Relaxed structures: Fm-3m Al(100) on I41/amd HfSiO4(110)

14 cells of Al(100) on 4 of HfSiO4(110), with [01-1] along [1-1-1]; the film is strained by +2.9% and −3.0% in the plane and +0.3% along its normal. The learned potential PET-MAD placed the film on the substrate, for up to three pairs of terminations. DFT then relaxed up to 6 Å on each side of the interface, with the rest of the substrate held and the rest of the film rigid, and the same atoms of each slab alone.

The interface (Al84Hf32O128Si32), relaxed in r2SCAN+rVV10:
276
Lattice="5.5123 0 0 1.8745 20.0609 0 0 0 43.2" pbc="T T F"
O 4.168 1.078 6.592
O 4.587 3.926 6.577
O 1.88 6.093 6.592
O 2.3 8.941 6.577
O 5.105 11.109 6.592
O 5.524 13.956 6.577
O 2.818 16.124 6.592
O 3.237 18.971 6.577
Si 4.37 2.507 7.374
Si 2.082 7.522 7.374
Si 5.307 12.537 7.374
Si 3.019 17.552 7.374
Hf 2.754 -0.002 7.635
Hf 5.979 5.013 7.635
Hf 3.692 10.029 7.635
Hf 6.916 15.044 7.635
O 3.02 2.213 8.326
O 5.704 2.814 8.344
O 0.733 7.228 8.326
O 3.417 7.83 8.344
O 3.957 12.243 8.326
O 6.642 12.845 8.344
O 1.67 17.259 8.326
O 4.354 17.86 8.344
O 1.317 0.427 9.02
O 1.898 4.593 9.03
O 4.542 5.442 9.02
O 5.123 9.609 9.03
O 2.255 10.457 9.02
O 2.835 14.624 9.03
O 5.479 15.472 9.02
O 6.06 19.639 9.03
Hf 1.612 2.509 9.842
Hf 4.837 7.524 9.842
Hf 2.549 12.539 9.842
Hf 5.774 17.555 9.842
Si 5.511 0.001 9.875
Si 3.224 5.016 9.875
Si 6.448 10.031 9.875
Si 4.161 15.046 9.875
O 5.381 1.361 10.731
O 3.36 3.653 10.726
O 3.093 6.377 10.731
O 1.073 8.668 10.726
O 6.318 11.392 10.731
O 4.297 13.683 10.726
O 4.031 16.407 10.731
O 2.01 18.699 10.726
O 2.62 1.363 11.319
O 0.606 3.65 11.322
O 5.845 6.379 11.319
O 3.83 8.666 11.322
O 3.557 11.394 11.319
O 1.543 13.681 11.322
O 6.782 16.409 11.319
O 4.768 18.696 11.322
Si 2.756 0 12.184
Hf 4.369 2.508 12.184
Si 0.469 5.015 12.184
Hf 2.081 7.523 12.184
Si 3.693 10.03 12.184
Hf 5.306 12.538 12.184
Si 1.406 15.046 12.184
Hf 3.018 17.553 12.184
O 4.06 0.442 13.042
O 4.677 4.574 13.042
O 1.773 5.457 13.042
O 2.389 9.589 13.042
O 4.997 10.472 13.042
O 5.614 14.604 13.042
O 2.71 15.487 13.042
O 3.327 19.619 13.042
O 0.308 2.066 13.645
O 2.916 2.949 13.645
O 3.533 7.081 13.645
O 6.141 7.965 13.645
O 1.246 12.096 13.645
O 3.854 12.98 13.645
O 4.47 17.111 13.645
O 7.078 17.995 13.645
Hf 0 0 14.502
Si 1.612 2.508 14.502
Hf 3.225 5.015 14.502
Si 4.837 7.523 14.502
Hf 0.937 10.03 14.502
Si 2.55 12.538 14.502
Hf 4.162 15.046 14.502
Si 5.774 17.553 14.502
O 1.752 1.138 15.36
O 1.473 3.877 15.36
O 4.976 6.153 15.36
O 4.698 8.893 15.36
O 2.689 11.168 15.36
O 2.41 13.908 15.36
O 5.914 16.183 15.36
O 5.635 18.923 15.36
O 4.508 1.138 15.963
O 4.229 3.877 15.963
O 2.22 6.153 15.963
O 1.942 8.893 15.963
O 5.445 11.168 15.963
O 5.166 13.908 15.963
O 3.158 16.183 15.963
O 2.879 18.923 15.963
Hf 2.756 0 16.821
Si 4.369 2.508 16.821
Hf 0.469 5.015 16.821
Si 2.081 7.523 16.821
Hf 3.693 10.03 16.821
Si 5.306 12.538 16.821
Hf 1.406 15.046 16.821
Si 3.018 17.553 16.821
O 3.064 2.066 17.679
O 5.672 2.949 17.679
O 0.777 7.081 17.679
O 3.385 7.965 17.679
O 4.002 12.096 17.679
O 6.61 12.98 17.679
O 1.714 17.111 17.679
O 4.322 17.995 17.679
O 1.304 0.442 18.281
O 1.921 4.574 18.281
O 4.529 5.457 18.281
O 5.146 9.589 18.281
O 2.241 10.472 18.281
O 2.858 14.604 18.281
O 5.466 15.487 18.281
O 6.083 19.619 18.281
Si 0 0 19.139
Hf 1.612 2.508 19.139
Si 3.225 5.015 19.139
Hf 4.837 7.523 19.139
Si 0.937 10.03 19.139
Hf 2.55 12.538 19.139
Si 4.162 15.046 19.139
Hf 5.774 17.553 19.139
O 5.371 1.367 19.993
O 3.378 3.645 19.992
O 3.083 6.387 20
O 1.083 8.674 20.013
O 6.304 11.399 19.995
O 4.3 13.678 19.997
O 4.012 16.413 19.989
O 2.014 18.695 19.998
O 2.612 1.348 20.627
O 0.63 3.658 20.631
O 5.833 6.39 20.624
O 3.837 8.673 20.635
O 3.548 11.396 20.616
O 1.546 13.677 20.577
O 6.752 16.413 20.586
O 4.777 18.688 20.605
Hf 5.295 12.53 21.449
Si 6.906 15.042 21.424
Hf 3.014 17.55 21.448
Hf 4.385 2.499 21.464
Si 0.482 5.029 21.495
Hf 2.089 7.536 21.491
Si 3.71 10.042 21.497
Si 4.633 20.039 21.491
O 1.784 5.509 22.342
O 5.629 14.568 22.299
O 2.687 15.503 22.276
O 3.334 19.548 22.342
O 4.044 0.406 22.375
O 4.717 4.572 22.38
O 2.435 9.623 22.404
O 5.008 10.511 22.35
O 0.315 1.969 22.887
O 2.939 2.972 22.861
O 6.158 8.026 22.944
O 1.227 12.142 22.924
O 3.829 13.004 22.925
O 4.481 17.054 22.884
O 3.536 7.124 22.983
O 7.092 17.921 22.961
Si 1.64 2.46 23.684
Hf 4.145 15.041 23.671
Hf 3.235 5.022 23.794
Si 4.853 7.599 23.821
Hf 0.976 10.101 23.812
Si 2.491 12.674 23.792
Si 5.778 17.444 23.795
Hf 1.882 19.988 23.797
O 1.89 1.079 24.508
O 1.391 3.862 24.463
O 2.383 14.094 24.576
O 5.809 16.055 24.648
O 5.012 6.246 24.695
O 4.769 9.003 24.661
O 5.587 18.794 24.662
O 2.581 11.384 24.77
Al 2.503 1.176 26.281
Al 3.921 3.566 26.345
Al 1.1 3.715 26.276
Al 2.639 14.91 26.303
Al 5.279 15.231 26.343
Al 5.212 0.989 26.547
Al 5.328 6.109 26.509
Al 2.251 8.91 26.454
Al 5.108 9.424 26.451
Al 5.295 12.221 26.467
Al 2.546 18.222 26.471
Al 5.226 18.626 26.471
Al 2.528 6.142 26.601
Al 2.557 11.779 26.589
Al 6.636 13.635 28.334
Al 3.831 16.578 28.344
Al 6.599 16.596 28.256
Al 3.918 7.808 28.377
Al 3.88 13.619 28.409
Al 1.418 2.206 28.545
Al 1.124 7.772 28.503
Al 1.14 10.643 28.522
Al 3.938 10.684 28.544
Al 3.651 19.516 28.529
Al 4.068 4.971 28.633
Al 6.438 19.44 28.637
Al 4.165 2.187 28.659
Al 1.319 4.959 28.667
Al 2.49 12.21 30.437
Al 2.408 15.09 30.394
Al 5.168 15.064 30.428
Al 5.436 6.437 30.541
Al 2.688 6.476 30.536
Al 2.581 9.294 30.508
Al 5.336 9.285 30.512
Al 5.26 12.201 30.491
Al 2.274 17.906 30.49
Al 5.01 17.892 30.455
Al 0.265 0.746 30.588
Al 2.996 0.721 30.585
Al 2.786 3.578 30.591
Al 5.556 3.565 30.597
Al 1.534 2.155 32.528
Al 4.29 2.155 32.528
Al 1.408 5.02 32.528
Al 4.164 5.02 32.528
Al 1.282 7.886 32.528
Al 4.038 7.886 32.528
Al 1.156 10.752 32.528
Al 3.912 10.752 32.528
Al 3.786 13.618 32.528
Al 6.542 13.618 32.528
Al 3.66 16.484 32.528
Al 6.416 16.484 32.528
Al 3.534 19.349 32.528
Al 6.29 19.349 32.528
Al 0.216 0.723 34.543
Al 2.972 0.723 34.543
Al 2.846 3.589 34.543
Al 5.602 3.589 34.543
Al 2.72 6.455 34.543
Al 5.476 6.455 34.543
Al 2.594 9.321 34.543
Al 5.35 9.321 34.543
Al 2.468 12.186 34.543
Al 5.224 12.186 34.543
Al 2.342 15.052 34.543
Al 5.099 15.052 34.543
Al 2.216 17.918 34.543
Al 4.973 17.918 34.543
Al 1.531 2.153 36.577
Al 4.287 2.153 36.577
Al 1.405 5.019 36.577
Al 4.161 5.019 36.577
Al 1.279 7.885 36.577
Al 4.035 7.885 36.577
Al 1.153 10.751 36.577
Al 3.909 10.751 36.577
Al 3.783 13.616 36.577
Al 6.539 13.616 36.577
Al 3.657 16.482 36.577
Al 6.413 16.482 36.577
Al 3.531 19.348 36.577
Al 6.287 19.348 36.577

The strained slab of Fm-3m Al(100) alone (Al84), relaxed in r2SCAN+rVV10:
84
Lattice="5.5123 0 0 1.8745 20.0609 0 0 0 24" pbc="T T F"
Al 0.252 0.697 6.941
Al 3.009 0.697 6.941
Al 2.883 3.562 6.941
Al 5.639 3.562 6.941
Al 2.757 6.428 6.941
Al 5.513 6.428 6.941
Al 2.631 9.294 6.941
Al 5.387 9.294 6.941
Al 2.505 12.16 6.941
Al 5.261 12.16 6.941
Al 2.379 15.026 6.941
Al 5.135 15.026 6.941
Al 2.253 17.892 6.941
Al 5.009 17.892 6.941
Al 1.567 2.132 8.975
Al 4.323 2.132 8.975
Al 1.441 4.998 8.975
Al 4.197 4.998 8.975
Al 1.315 7.864 8.975
Al 4.071 7.864 8.975
Al 1.189 10.729 8.975
Al 3.945 10.729 8.975
Al 3.819 13.595 8.975
Al 6.575 13.595 8.975
Al 3.693 16.461 8.975
Al 6.45 16.461 8.975
Al 3.567 19.327 8.975
Al 6.324 19.327 8.975
Al 0.254 0.698 10.989
Al 3.011 0.698 10.989
Al 2.885 3.564 10.989
Al 5.641 3.564 10.989
Al 2.759 6.43 10.989
Al 5.515 6.43 10.989
Al 2.633 9.296 10.989
Al 5.389 9.296 10.989
Al 2.507 12.161 10.989
Al 5.263 12.161 10.989
Al 2.381 15.027 10.989
Al 5.137 15.027 10.989
Al 2.255 17.893 10.989
Al 5.011 17.893 10.989
Al 1.571 2.13 13.01
Al 4.327 2.13 13.01
Al 1.445 4.996 13.01
Al 4.201 4.996 13.01
Al 1.319 7.862 13.01
Al 4.075 7.862 13.01
Al 1.193 10.728 13.01
Al 3.949 10.728 13.01
Al 3.823 13.594 13.01
Al 6.579 13.594 13.01
Al 3.697 16.459 13.01
Al 6.453 16.459 13.01
Al 3.571 19.325 13.01
Al 6.327 19.325 13.01
Al 0.253 0.699 15.025
Al 3.009 0.699 15.025
Al 2.883 3.565 15.025
Al 5.639 3.565 15.025
Al 2.757 6.43 15.025
Al 5.513 6.43 15.025
Al 2.631 9.296 15.025
Al 5.387 9.296 15.025
Al 2.505 12.162 15.025
Al 5.261 12.162 15.025
Al 2.379 15.028 15.025
Al 5.136 15.028 15.025
Al 2.253 17.894 15.025
Al 5.01 17.894 15.025
Al 1.568 2.129 17.059
Al 4.324 2.129 17.059
Al 1.442 4.995 17.059
Al 4.198 4.995 17.059
Al 1.316 7.86 17.059
Al 4.072 7.86 17.059
Al 1.19 10.726 17.059
Al 3.946 10.726 17.059
Al 3.82 13.592 17.059
Al 6.576 13.592 17.059
Al 3.694 16.458 17.059
Al 6.45 16.458 17.059
Al 3.568 19.324 17.059
Al 6.324 19.324 17.059
